Relaxed structures: amorphous Be2Ga2O5 on GaN

The learned potential PET-MAD made the insulator by melting and quenching. DFT then relaxed each cell, the stacks only partly.

A periodic stack with two interfaces, and hydrogen caps where the channel is cut (Be32Ga152H18N120O89), relaxed in r2SCAN:
411
Lattice="9.5674 5.5237 0 -9.5674 5.5237 0 0 0 47.566" pbc="T T T"
Ga -4.81 2.78 -0.001
Ga -6.384 5.496 0.04
Ga -3.152 5.518 0.015
Ga 3.223 5.482 0.045
Ga -1.625 8.244 0.019
Ga 1.581 8.278 0.041
Ga 0.032 5.496 0.054
Ga -0.001 11.025 0.296
N 3.159 1.863 0.537
N -0.009 1.835 0.595
N 4.858 4.566 0.578
N 7.95 4.59 0.577
N 3.174 7.351 0.628
N -3.213 1.873 0.655
N -4.774 4.63 0.666
N -1.569 4.608 0.675
N 1.612 4.584 0.7
N -3.195 7.348 0.673
N -0.012 7.365 0.662
N 1.594 10.113 0.703
Ga 3.188 1.857 2.539
Ga 4.804 4.594 2.543
Ga -3.194 1.845 2.575
Ga 0.001 1.868 2.601
Ga -4.773 4.605 2.595
Ga -1.592 4.608 2.598
Ga 1.598 4.602 2.608
Ga 7.944 4.594 2.59
Ga -3.196 7.36 2.595
Ga -0.002 7.362 2.599
Ga 3.193 7.361 2.585
Ga -7.957 4.594 2.65
N 0 0 3.237
N -4.784 2.762 3.237
N -1.595 2.762 3.237
N 1.595 2.762 3.237
N 4.784 2.762 3.237
N -6.378 5.524 3.237
N -3.189 5.524 3.237
N 0 5.524 3.237
N 3.189 5.524 3.237
N 6.378 5.524 3.237
N -1.595 8.286 3.237
N 1.595 8.286 3.237
Ga 0 0 5.194
Ga -4.784 2.762 5.194
Ga -1.595 2.762 5.194
Ga 1.595 2.762 5.194
Ga 4.784 2.762 5.194
Ga -6.378 5.524 5.194
Ga -3.189 5.524 5.194
Ga 0 5.524 5.194
Ga 3.189 5.524 5.194
Ga 6.378 5.524 5.194
Ga -1.595 8.286 5.194
Ga 1.595 8.286 5.194
N -3.189 1.841 5.835
N 0 1.841 5.835
N 3.189 1.841 5.835
N -7.973 4.603 5.835
N -4.784 4.603 5.835
N -1.595 4.603 5.835
N 1.595 4.603 5.835
N 4.784 4.603 5.835
N 7.973 4.603 5.835
N -3.189 7.365 5.835
N 0 7.365 5.835
N 3.189 7.365 5.835
Ga -3.189 1.841 7.792
Ga 0 1.841 7.792
Ga 3.189 1.841 7.792
Ga -7.973 4.603 7.792
Ga -4.784 4.603 7.792
Ga -1.595 4.603 7.792
Ga 1.595 4.603 7.792
Ga 4.784 4.603 7.792
Ga 7.973 4.603 7.792
Ga -3.189 7.365 7.792
Ga 0 7.365 7.792
Ga 3.189 7.365 7.792
N 0 0 8.432
N -4.784 2.762 8.432
N -1.595 2.762 8.432
N 1.595 2.762 8.432
N 4.784 2.762 8.432
N -6.378 5.524 8.432
N -3.189 5.524 8.432
N 0 5.524 8.432
N 3.189 5.524 8.432
N 6.378 5.524 8.432
N -1.595 8.286 8.432
N 1.595 8.286 8.432
Ga 0 0 10.389
Ga -4.784 2.762 10.389
Ga -1.595 2.762 10.389
Ga 1.595 2.762 10.389
Ga 4.784 2.762 10.389
Ga -6.378 5.524 10.389
Ga -3.189 5.524 10.389
Ga 0 5.524 10.389
Ga 3.189 5.524 10.389
Ga 6.378 5.524 10.389
Ga -1.595 8.286 10.389
Ga 1.595 8.286 10.389
N -3.189 1.841 11.029
N 0 1.841 11.029
N 3.189 1.841 11.029
N -7.973 4.603 11.029
N -4.784 4.603 11.029
N -1.595 4.603 11.029
N 1.595 4.603 11.029
N 4.784 4.603 11.029
N 7.973 4.603 11.029
N -3.189 7.365 11.029
N 0 7.365 11.029
N 3.189 7.365 11.029
H -3.189 1.841 12.049
H 0 1.841 12.049
H 3.189 1.841 12.049
H -7.973 4.603 12.049
H -1.595 4.603 12.049
H 4.784 4.603 12.049
H -3.189 7.365 12.049
H 0 7.365 12.049
H 3.189 7.365 12.049
H -3.189 1.841 16.009
H 0 1.841 16.009
H 3.189 1.841 16.009
H -7.973 4.603 16.009
H -1.595 4.603 16.009
H 4.784 4.603 16.009
H -3.189 7.365 16.009
H 0 7.365 16.009
H 3.189 7.365 16.009
N -3.189 1.841 17.029
N 0 1.841 17.029
N 3.189 1.841 17.029
N -7.973 4.603 17.029
N -4.784 4.603 17.029
N -1.595 4.603 17.029
N 1.595 4.603 17.029
N 4.784 4.603 17.029
N 7.973 4.603 17.029
N -3.189 7.365 17.029
N 0 7.365 17.029
N 3.189 7.365 17.029
Ga 0 0 17.669
Ga -4.784 2.762 17.669
Ga -1.595 2.762 17.669
Ga 1.595 2.762 17.669
Ga 4.784 2.762 17.669
Ga -6.378 5.524 17.669
Ga -3.189 5.524 17.669
Ga 0 5.524 17.669
Ga 3.189 5.524 17.669
Ga 6.378 5.524 17.669
Ga -1.595 8.286 17.669
Ga 1.595 8.286 17.669
N 0 0 19.626
N -4.784 2.762 19.626
N -1.595 2.762 19.626
N 1.595 2.762 19.626
N 4.784 2.762 19.626
N -6.378 5.524 19.626
N -3.189 5.524 19.626
N 0 5.524 19.626
N 3.189 5.524 19.626
N 6.378 5.524 19.626
N -1.595 8.286 19.626
N 1.595 8.286 19.626
Ga -3.189 1.841 20.266
Ga 0 1.841 20.266
Ga 3.189 1.841 20.266
Ga -7.973 4.603 20.266
Ga -4.784 4.603 20.266
Ga -1.595 4.603 20.266
Ga 1.595 4.603 20.266
Ga 4.784 4.603 20.266
Ga 7.973 4.603 20.266
Ga -3.189 7.365 20.266
Ga 0 7.365 20.266
Ga 3.189 7.365 20.266
N -3.189 1.841 22.223
N 0 1.841 22.223
N 3.189 1.841 22.223
N -7.973 4.603 22.223
N -4.784 4.603 22.223
N -1.595 4.603 22.223
N 1.595 4.603 22.223
N 4.784 4.603 22.223
N 7.973 4.603 22.223
N -3.189 7.365 22.223
N 0 7.365 22.223
N 3.189 7.365 22.223
Ga 0 0 22.863
Ga -4.784 2.762 22.863
Ga -1.595 2.762 22.863
Ga 1.595 2.762 22.863
Ga 4.784 2.762 22.863
Ga -6.378 5.524 22.863
Ga -3.189 5.524 22.863
Ga 0 5.524 22.863
Ga 3.189 5.524 22.863
Ga 6.378 5.524 22.863
Ga -1.595 8.286 22.863
Ga 1.595 8.286 22.863
N 0 0 24.82
N -4.784 2.762 24.82
N -1.595 2.762 24.82
N 1.595 2.762 24.82
N 4.784 2.762 24.82
N -6.378 5.524 24.82
N -3.189 5.524 24.82
N 0 5.524 24.82
N 3.189 5.524 24.82
N 6.378 5.524 24.82
N -1.595 8.286 24.82
N 1.595 8.286 24.82
Ga -3.195 7.361 25.436
Ga -3.18 1.846 25.478
Ga -0.013 1.835 25.491
Ga -4.791 4.604 25.483
Ga -1.594 4.596 25.453
Ga 1.604 4.616 25.47
Ga 4.779 4.606 25.463
Ga 7.975 4.611 25.471
Ga -6.38 7.361 25.469
Ga 0.006 7.378 25.468
Ga 3.195 7.377 25.481
Ga 1.594 10.125 25.476
N -3.147 1.847 27.418
N 3.159 1.845 27.434
N -4.803 4.627 27.448
N -1.58 4.601 27.376
N 4.772 4.603 27.402
N 7.972 4.616 27.428
N 1.616 4.66 27.439
N -3.218 7.352 27.355
N 0.006 7.418 27.43
N 3.23 7.42 27.418
N 1.592 10.124 27.411
N -0.014 1.818 27.463
Ga 1.56 2.799 28
Ga -3.184 5.526 28.015
Ga 6.37 5.531 28.035
Ga -0.013 5.569 27.979
Ga -4.789 8.281 28.014
Ga -1.638 8.297 27.991
Ga -4.724 2.792 28.1
Ga -1.581 2.782 28.143
Ga -6.411 5.519 28.086
Ga 3.237 5.585 28.092
Ga 1.629 8.303 28.11
Ga 0.008 11.012 28.115
O -2.987 5.353 29.841
O -2.064 8.124 29.784
O -4.147 2.83 29.871
O 1.533 2.89 29.869
O 6.21 5.403 29.869
O -0.066 5.69 29.854
O 3.428 6.035 29.878
O -4.909 8.207 29.874
O 0.231 10.621 29.923
O -1.44 3.091 29.991
O -6.734 5.633 29.956
O 1.793 8.441 29.962
Ga 3.055 1.89 30.513
Be -3.021 3.876 30.491
Be 1.677 9.993 30.463
Ga -1.687 6.478 30.572
Ga 6.172 3.726 30.748
Ga 0.176 3.936 30.697
Ga 4.997 6.762 30.797
Ga 2.133 6.843 31.075
Ga -0.526 10.626 31.587
O 1.945 4.979 31.896
O 3.626 7.55 31.971
O -1.817 9.389 31.976
O -2.902 3.94 32.089
O 2.97 2.333 32.226
O 5.075 4.27 32.158
O -0.571 1.224 32.321
O -0.487 4.513 32.294
O 6.111 6.619 32.306
O -2.095 6.701 32.34
O 0.7 6.972 32.344
O 1.259 10 32.272
Ga -2.101 2.315 32.406
Ga 3.339 4.168 32.708
Be -1.934 5.086 32.822
Be 0.724 5.345 32.92
Be -1.731 8.113 32.895
Be 5.638 5.395 33.204
Ga 0.803 8.398 33.398
Be -7.184 4.664 33.495
Be 2.495 1.884 33.604
Ga 3.925 7.608 33.79
Be -0.339 1.472 33.917
O 4.181 5.764 34.026
O -6.553 5.943 34.061
O 1.067 2.171 34.208
O -0.855 8.502 34.205
O 2.387 8.769 34.206
O -1.694 2.256 34.253
O 6.373 4.633 34.421
O -1.956 5.067 34.449
O 3.116 3.405 34.492
O 0.786 5 34.501
O -4.634 3.279 34.763
Ga -2.794 3.515 34.957
Be 1.475 3.646 34.981
O -0.171 0.203 35.061
Ga 4.75 4.058 35.235
Be -0.585 5.055 35.199
Ga -1.536 9.985 35.18
Ga -5.604 6.27 35.584
O -4.383 7.696 35.752
Ga 1.013 1.314 35.984
Be -4.651 3.646 36.441
O 1.051 3.081 36.483
O -4.365 5.326 36.549
Be -3.481 6.667 36.548
O -3.163 3.119 36.716
O -0.742 4.766 36.745
O 7.523 4.382 36.934
O 4.77 4.74 36.929
O -6.978 6.406 36.859
Be -0.244 3.356 37.222
O 3.623 8.741 37.345
O -2.315 7.218 37.436
Be -2.449 2.113 37.517
Be 6.222 5.17 37.556
Be -2.423 8.714 37.806
O -0.954 2.133 37.932
Ga -1.006 6.013 38.029
Be 4.638 3.751 38.073
Ga 2.544 7.43 38.123
O 6.401 6.541 38.318
Be -6.413 6.835 38.275
O 0.692 6.883 38.332
O 3.835 2.641 38.762
O 6.075 3.906 38.814
Ga -5.818 4.052 39.071
O 3.662 6.349 39.118
Be -1.419 1.249 39.314
O -6.43 5.748 39.381
Be 5.238 6.971 39.429
O -1.591 5.252 39.529
O 2.161 8.691 39.526
O -4.241 3.192 39.6
O 8.208 5.296 39.936
Be 6.642 4.887 40.095
Ga 0.792 7.59 40.104
Ga -2.558 3.891 40.155
Be 2.988 5.646 40.35
O -1.393 2.377 40.498
Ga 4.684 2.957 40.496
O 5.798 6.156 40.666
O -0.749 8.271 40.748
Be -6.65 6.435 40.784
O 1.745 6.328 41.049
Be -0.907 9.851 40.996
O 3.659 4.436 41.063
O -5.145 6.817 41.285
O 1.55 1.339 41.408
O 6.212 3.728 41.352
Ga -0.066 2.198 41.786
O -2.956 4.512 41.862
Ga 5.128 5.183 42.037
Ga -3.951 5.957 42.437
Ga -1.493 8.105 42.543
O -1.006 9.926 42.583
Be -2.295 3.437 42.789
Ga 1.76 6.704 42.875
O -0.722 3.534 42.953
Be -7.777 6.477 43.085
O 0.005 7.272 43.328
Be 0.091 10.677 43.338
O -2.84 7.151 43.38
O 0.013 1.21 43.487
O -7.981 4.908 43.458
O 2.935 7.922 43.473
O 2.826 1.884 43.629
O -3.169 2.568 43.704
O 2.151 5.151 43.733
O 4.914 5.714 43.721
O -4.833 5.15 43.83
Be 3.555 5.395 44.407
Be 5.996 6.678 44.466
Ga -0.294 2.738 44.624
Ga 2.615 9.315 44.586
Ga -5.706 6.605 44.781
Ga -3.688 3.939 44.9
Be -2.989 7.076 45.123
Be 1.672 4.739 45.226
Ga -0.015 7.316 45.156
O 1.197 3.19 45.657
O -3.016 5.506 45.721
O 6.614 6.005 45.675
O -4.461 7.668 45.678
O -1.682 7.864 45.742
O -5.005 3.006 45.763
O -1.664 3.07 45.76
O -6.62 5.326 45.796
O 0.433 5.675 45.814
O 1.271 8.519 45.784
O 3.151 5.098 45.856
Ga 6.378 5.602 47.389
Ga -1.636 2.777 47.544
Ga 1.555 2.813 47.466
Ga -4.748 8.243 47.456

A periodic stack with two interfaces, and hydrogen caps where the channel is cut (Be32Ga152H18N120O89), relaxed in r2SCAN:
411
Lattice="9.5674 5.5237 0 -9.5674 5.5237 0 0 0 48.3694" pbc="T T T"
Ga -6.454 5.549 0.007
Ga 3.186 5.465 0.016
Ga 1.572 8.277 -0.004
Ga -0.051 0.067 0.217
Ga -4.79 2.791 0.298
N 3.166 1.845 0.628
N 4.778 4.533 0.643
N -1.574 4.579 0.589
N 7.945 4.588 0.565
N -3.157 7.306 0.617
N -0.024 7.359 0.597
N 3.181 7.352 0.624
N 0.04 1.876 0.708
N -4.84 4.632 0.674
N 1.584 4.614 0.668
N 6.346 7.349 0.668
N 1.535 10.131 0.655
Ga 0.015 1.861 2.629
Ga 3.185 1.853 2.567
Ga -7.972 4.603 2.611
Ga -4.787 4.628 2.626
Ga -1.586 4.606 2.551
Ga 1.587 4.603 2.583
Ga 4.778 4.584 2.572
Ga -3.185 7.358 2.56
Ga -0.012 7.357 2.554
Ga 3.176 7.351 2.612
Ga 6.388 7.355 2.621
Ga -1.608 10.112 2.582
N 0 0 3.237
N -4.784 2.762 3.237
N -1.595 2.762 3.237
N 1.595 2.762 3.237
N 4.784 2.762 3.237
N -6.378 5.524 3.237
N -3.189 5.524 3.237
N 0 5.524 3.237
N 3.189 5.524 3.237
N 6.378 5.524 3.237
N -1.595 8.286 3.237
N 1.595 8.286 3.237
Ga 0 0 5.194
Ga -4.784 2.762 5.194
Ga -1.595 2.762 5.194
Ga 1.595 2.762 5.194
Ga 4.784 2.762 5.194
Ga -6.378 5.524 5.194
Ga -3.189 5.524 5.194
Ga 0 5.524 5.194
Ga 3.189 5.524 5.194
Ga 6.378 5.524 5.194
Ga -1.595 8.286 5.194
Ga 1.595 8.286 5.194
N -3.189 1.841 5.835
N 0 1.841 5.835
N 3.189 1.841 5.835
N -7.973 4.603 5.835
N -4.784 4.603 5.835
N -1.595 4.603 5.835
N 1.595 4.603 5.835
N 4.784 4.603 5.835
N 7.973 4.603 5.835
N -3.189 7.365 5.835
N 0 7.365 5.835
N 3.189 7.365 5.835
Ga -3.189 1.841 7.791
Ga 0 1.841 7.791
Ga 3.189 1.841 7.791
Ga -7.973 4.603 7.791
Ga -4.784 4.603 7.791
Ga -1.595 4.603 7.791
Ga 1.595 4.603 7.791
Ga 4.784 4.603 7.791
Ga 7.973 4.603 7.791
Ga -3.189 7.365 7.791
Ga 0 7.365 7.791
Ga 3.189 7.365 7.791
N 0 0 8.432
N -4.784 2.762 8.432
N -1.595 2.762 8.432
N 1.595 2.762 8.432
N 4.784 2.762 8.432
N -6.378 5.524 8.432
N -3.189 5.524 8.432
N 0 5.524 8.432
N 3.189 5.524 8.432
N 6.378 5.524 8.432
N -1.595 8.286 8.432
N 1.595 8.286 8.432
Ga 0 0 10.389
Ga -4.784 2.762 10.389
Ga -1.595 2.762 10.389
Ga 1.595 2.762 10.389
Ga 4.784 2.762 10.389
Ga -6.378 5.524 10.389
Ga -3.189 5.524 10.389
Ga 0 5.524 10.389
Ga 3.189 5.524 10.389
Ga 6.378 5.524 10.389
Ga -1.595 8.286 10.389
Ga 1.595 8.286 10.389
N -3.189 1.841 11.029
N 0 1.841 11.029
N 3.189 1.841 11.029
N -7.973 4.603 11.029
N -4.784 4.603 11.029
N -1.595 4.603 11.029
N 1.595 4.603 11.029
N 4.784 4.603 11.029
N 7.973 4.603 11.029
N -3.189 7.365 11.029
N 0 7.365 11.029
N 3.189 7.365 11.029
H -3.189 1.841 12.049
H 0 1.841 12.049
H 3.189 1.841 12.049
H -7.973 4.603 12.049
H -1.595 4.603 12.049
H 4.784 4.603 12.049
H -3.189 7.365 12.049
H 0 7.365 12.049
H 3.189 7.365 12.049
H -3.189 1.841 16.009
H 0 1.841 16.009
H 3.189 1.841 16.009
H -7.973 4.603 16.009
H -1.595 4.603 16.009
H 4.784 4.603 16.009
H -3.189 7.365 16.009
H 0 7.365 16.009
H 3.189 7.365 16.009
N -3.189 1.841 17.029
N 0 1.841 17.029
N 3.189 1.841 17.029
N -7.973 4.603 17.029
N -4.784 4.603 17.029
N -1.595 4.603 17.029
N 1.595 4.603 17.029
N 4.784 4.603 17.029
N 7.973 4.603 17.029
N -3.189 7.365 17.029
N 0 7.365 17.029
N 3.189 7.365 17.029
Ga 0 0 17.669
Ga -4.784 2.762 17.669
Ga -1.595 2.762 17.669
Ga 1.595 2.762 17.669
Ga 4.784 2.762 17.669
Ga -6.378 5.524 17.669
Ga -3.189 5.524 17.669
Ga 0 5.524 17.669
Ga 3.189 5.524 17.669
Ga 6.378 5.524 17.669
Ga -1.595 8.286 17.669
Ga 1.595 8.286 17.669
N 0 0 19.626
N -4.784 2.762 19.626
N -1.595 2.762 19.626
N 1.595 2.762 19.626
N 4.784 2.762 19.626
N -6.378 5.524 19.626
N -3.189 5.524 19.626
N 0 5.524 19.626
N 3.189 5.524 19.626
N 6.378 5.524 19.626
N -1.595 8.286 19.626
N 1.595 8.286 19.626
Ga -3.189 1.841 20.266
Ga 0 1.841 20.266
Ga 3.189 1.841 20.266
Ga -7.973 4.603 20.266
Ga -4.784 4.603 20.266
Ga -1.595 4.603 20.266
Ga 1.595 4.603 20.266
Ga 4.784 4.603 20.266
Ga 7.973 4.603 20.266
Ga -3.189 7.365 20.266
Ga 0 7.365 20.266
Ga 3.189 7.365 20.266
N -3.189 1.841 22.223
N 0 1.841 22.223
N 3.189 1.841 22.223
N -7.973 4.603 22.223
N -4.784 4.603 22.223
N -1.595 4.603 22.223
N 1.595 4.603 22.223
N 4.784 4.603 22.223
N 7.973 4.603 22.223
N -3.189 7.365 22.223
N 0 7.365 22.223
N 3.189 7.365 22.223
Ga 0 0 22.863
Ga -4.784 2.762 22.863
Ga -1.595 2.762 22.863
Ga 1.595 2.762 22.863
Ga 4.784 2.762 22.863
Ga -6.378 5.524 22.863
Ga -3.189 5.524 22.863
Ga 0 5.524 22.863
Ga 3.189 5.524 22.863
Ga 6.378 5.524 22.863
Ga -1.595 8.286 22.863
Ga 1.595 8.286 22.863
N 0 0 24.82
N -4.784 2.762 24.82
N -1.595 2.762 24.82
N 1.595 2.762 24.82
N 4.784 2.762 24.82
N -6.378 5.524 24.82
N -3.189 5.524 24.82
N 0 5.524 24.82
N 3.189 5.524 24.82
N 6.378 5.524 24.82
N -1.595 8.286 24.82
N 1.595 8.286 24.82
Ga -1.594 4.594 25.449
Ga 1.605 4.608 25.448
Ga -3.188 7.363 25.439
Ga 0.004 7.377 25.449
Ga -3.176 1.837 25.487
Ga -0.001 1.84 25.49
Ga 3.176 1.837 25.465
Ga -7.977 4.613 25.491
Ga -4.787 4.606 25.456
Ga 4.776 4.618 25.5
Ga 3.194 7.36 25.472
Ga -1.584 10.131 25.479
N 0.013 1.846 27.447
N 3.147 1.843 27.422
N -4.78 4.619 27.394
N -1.58 4.59 27.386
N 1.617 4.642 27.366
N -3.194 7.363 27.374
N 0.021 7.415 27.394
N 3.222 7.374 27.407
N -1.557 10.127 27.426
N -3.13 1.817 27.455
N -7.965 4.643 27.457
N 4.761 4.63 27.501
Ga 0.016 5.551 27.936
Ga -4.747 2.765 28.03
Ga -3.181 5.518 27.996
Ga -4.817 8.265 27.965
Ga -1.592 8.284 28.011
Ga 1.63 8.314 28.038
Ga -1.545 2.769 28.11
Ga 1.578 2.822 28.061
Ga -6.355 5.529 28.081
Ga 6.411 5.498 28.095
Ga 0.018 0.023 28.164
Ga 3.137 5.573 28.163
O -4.585 2.809 29.83
O 1.411 3.258 29.833
O -2.977 5.357 29.849
O 0.032 5.692 29.763
O -4.827 8.043 29.811
O 1.963 8.399 29.839
O 6.663 5.074 29.918
O -1.837 8.04 29.866
O -0.136 0.141 30.008
O -1.532 2.851 30.04
O -6.206 5.607 29.966
O 2.685 5.793 29.986
Be 1.361 4.893 30.441
Ga -3.172 3.602 30.597
Be 8.054 5.298 30.62
Ga -1.472 6.315 30.571
Be -5.527 6.879 30.621
Be 2.797 7.242 30.582
Ga -3.373 8.897 30.583
Ga -6.925 4.164 31.016
Ga 0.087 2.893 31.1
O 0.639 4.495 31.843
Be -9.276 5.617 31.814
O 3.288 8.067 31.831
O 8.366 4.979 32.084
O -5.242 6.931 32.118
O -2.07 6.438 32.237
O 5.937 3.52 32.347
O -7.913 4.973 32.284
O 0.19 1.623 32.381
O -3.322 4.033 32.364
Ga -3.923 5.805 32.752
O 3.14 4.319 32.987
Ga 4.338 3.041 33.243
Ga -2.217 9.681 33.389
Ga 1.45 4.746 33.527
O -2.396 1.683 33.622
Ga 3.68 8.268 33.592
O -5.429 4.62 33.688
O 0.78 6.461 33.834
Ga -1.184 6.431 33.93
Ga -2.485 3.488 33.984
Ga -0.554 1.335 34.091
O -0.987 4.498 34.189
Ga -7.301 4.946 34.222
Be 5.962 6.401 34.216
O -1.26 8.407 34.178
O -3.356 6.334 34.401
O 6.228 4.977 34.593
O 4.585 7.038 34.566
O 2.184 8.638 34.583
O -8.896 5.65 34.748
O -5.217 7.924 34.979
O 1.371 3.9 35.216
Ga 0.943 7.503 35.431
Ga -4.539 5.194 35.539
O -0.701 2.395 35.591
O -3.43 3.707 35.567
Be -0.236 3.901 35.582
Be -3.752 7.532 35.703
O -0.924 6.783 35.833
Be -1.35 8.334 35.802
O -6.341 5.369 35.939
Ga 3.017 3.393 35.973
O 8.116 5.55 36.089
Be 0.032 10.592 36.1
Be 6.709 4.795 36.241
Ga 3.813 6.429 36.205
O 4.13 4.71 36.346
O -2.803 8.681 36.403
O 0.049 8.973 36.4
Be -1.416 1.45 36.602
O 1.987 6.637 36.675
Be -2.417 3.505 36.782
Be -1.818 6.017 36.818
O -3.526 6.238 36.761
O -1.181 4.501 36.92
O -2.429 2.156 37.459
O 2.898 2.37 37.503
O -8.844 5.586 37.542
Ga -7.096 6.061 37.481
O 4.205 7.156 37.84
O 6.275 5.084 37.906
Be -3.352 9.06 37.989
Ga 0.329 9.437 38.26
Be -0.834 4.995 38.428
Be -3.328 6.368 38.432
O -1.682 6.403 38.397
Ga 2.354 6.874 38.54
Be -5.508 7.491 38.539
Ga 5.91 6.821 38.567
O -4.047 7.868 38.692
O 1.894 8.693 38.854
O -5.99 6.046 38.952
O -3.592 4.984 39.151
O 0.674 5.841 39.277
O -0.961 8.892 39.353
O -1.052 4.098 39.649
Be -5.028 5.014 39.619
Ga -0.744 7.168 39.805
O -3.426 2.382 40.012
Be -2.631 3.877 39.973
Be 0.199 4.623 40.346
O 3.068 6.879 40.267
Ga 2.584 8.707 40.64
O -5.446 4.085 40.745
Be -4.193 3.111 41.244
O -2.873 4.113 41.623
O -0.903 6.632 41.599
Ga 3.687 6.146 41.812
O 1.237 8.805 41.821
O 0.352 4.287 41.876
O 4.445 4.591 42.203
Ga -1.427 4.852 42.341
O 4.647 7.679 42.341
Ga 0.641 7.293 42.526
O 2.042 6.079 42.709
Be 1.381 4.716 42.961
Be 5.082 4.69 43.517
Ga 4.827 7.926 44.108
O -1.328 4.902 44.243
O 0.062 7.085 44.296
O 6.022 3.773 44.409
O 0.171 1.78 44.529
O 1.268 4.347 44.483
O -3.715 6.04 44.528
O 4.867 6.039 44.492
Be -0.092 0.219 44.6
O -3.067 3.082 44.59
O 7.9 5.676 44.66
Be -2.723 4.695 44.897
Be -0.071 5.565 44.919
Ga -1.659 1.994 45.035
O -5.801 3.678 44.977
O 0.791 10.065 44.977
Be 1.024 2.891 45.101
Be 6.655 4.997 45.191
Ga -3.359 7.722 45.3
Ga 0.051 8.428 45.495
Ga -4.963 5.269 45.689
Be 2.281 9.634 45.689
Be 4.523 5.533 45.898
Be 1.741 4.698 46.041
O -1.65 8.201 46.355
O 1.608 3.115 46.526
O 3.149 5.357 46.541
O 0.354 5.512 46.479
O -3.366 4.733 46.618
O 5.917 5.283 46.575
O -6.598 5.359 46.559
O -4.63 7.52 46.601
O 1.596 8.406 46.565
O -1.443 1.847 46.826
Ga -1.591 2.737 48.349
Ga 1.598 2.79 48.311
Ga -3.194 5.456 48.299
Ga 0.023 5.513 48.272
Ga 6.335 5.516 48.322
Ga -4.776 8.202 48.288
Ga -1.622 8.239 48.262
